Relaxed crystal structures

BaZnSnAs (I4/mmm), relaxed in r2SCAN+rVV10:
{"group": "I4/mmm", "cell": {"a": 4.251, "c": 24.049}, "sites": [["Ba", "4e", 0, 0, 0.1244], ["Zn", "4d", 0, 0.5, 0.25], ["Sn", "4c", 0, 0.5, 0], ["As", "4e", 0, 0, 0.3105]]}

BaZnPbSb (I4/mmm), relaxed in r2SCAN+rVV10:
{"group": "I4/mmm", "cell": {"a": 4.506, "c": 24.409}, "sites": [["Ba", "4e", 0, 0, 0.1233], ["Zn", "4d", 0, 0.5, 0.25], ["Pb", "4c", 0, 0.5, 0], ["Sb", "4e", 0, 0, 0.3145]]}

LaZnSnAs (I4/mmm), relaxed in r2SCAN+rVV10:
{"group": "I4/mmm", "cell": {"a": 4.241, "c": 21.091}, "sites": [["La", "4e", 0, 0, 0.1201], ["Zn", "4d", 0, 0.5, 0.25], ["Sn", "4c", 0, 0.5, 0], ["As", "4e", 0, 0, 0.321]]}

SrZnSbAs (I4/mmm), relaxed in r2SCAN+rVV10:
{"group": "I4/mmm", "cell": {"a": 4.243, "c": 22.092}, "sites": [["Sr", "4e", 0, 0, 0.1205], ["Zn", "4d", 0, 0.5, 0.25], ["Sb", "4c", 0, 0.5, 0], ["As", "4e", 0, 0, 0.3174]]}

KZnBiSb (I4/mmm), relaxed in r2SCAN:
{"group": "I4/mmm", "cell": {"a": 4.38, "c": 26.999}, "sites": [["K", "4e", 0, 0, 0.1207], ["Zn", "4d", 0, 0.5, 0.25], ["Bi", "4c", 0, 0.5, 0], ["Sb", "4e", 0, 0, 0.3114]]}

NaZnBiSb (I4/mmm), relaxed in r2SCAN:
{"group": "I4/mmm", "cell": {"a": 4.333, "c": 24.003}, "sites": [["Na", "4e", 0, 0, 0.122], ["Zn", "4d", 0, 0.5, 0.25], ["Bi", "4c", 0, 0.5, 0], ["Sb", "4e", 0, 0, 0.321]]}

CsZnBiAs (I4/mmm), relaxed in r2SCAN+rVV10:
{"group": "I4/mmm", "cell": {"a": 4.316, "c": 27.91}, "sites": [["Cs", "4e", 0, 0, 0.1293], ["Zn", "4d", 0, 0.5, 0.25], ["Bi", "4c", 0, 0.5, 0], ["As", "4e", 0, 0, 0.3006]]}

CsZnBiSb (I4/mmm), relaxed in r2SCAN+rVV10:
{"group": "I4/mmm", "cell": {"a": 4.387, "c": 29.481}, "sites": [["Cs", "4e", 0, 0, 0.1195], ["Zn", "4d", 0, 0.5, 0.25], ["Bi", "4c", 0, 0.5, 0], ["Sb", "4e", 0, 0, 0.3055]]}

CsZnPbSb (I4/mmm), relaxed in r2SCAN+rVV10:
{"group": "I4/mmm", "cell": {"a": 4.376, "c": 29.765}, "sites": [["Cs", "4e", 0, 0, 0.1228], ["Zn", "4d", 0, 0.5, 0.25], ["Pb", "4c", 0, 0.5, 0], ["Sb", "4e", 0, 0, 0.3048]]}

CaZnSb2 (I4/mmm), relaxed in r2SCAN:
{"group": "I4/mmm", "cell": {"a": 4.313, "c": 22.242}, "sites": [["Ca", "4e", 0, 0, 0.1128], ["Zn", "4d", 0, 0.5, 0.25], ["Sb", "4c", 0, 0.5, 0], ["Sb", "4e", 0, 0, 0.3271]]}

CsZnBi2 (I4/mmm), relaxed in r2SCAN:
{"group": "I4/mmm", "cell": {"a": 4.447, "c": 30.477}, "sites": [["Cs", "4e", 0, 0, 0.1152], ["Zn", "4d", 0, 0.5, 0.25], ["Bi", "4c", 0, 0.5, 0], ["Bi", "4e", 0, 0, 0.3069]]}

BaZnSnBi (I4/mmm), relaxed in r2SCAN+rVV10:
{"group": "I4/mmm", "cell": {"a": 4.459, "c": 25.073}, "sites": [["Ba", "4e", 0, 0, 0.1162], ["Zn", "4d", 0, 0.5, 0.25], ["Sn", "4c", 0, 0.5, 0], ["Bi", "4e", 0, 0, 0.3182]]}
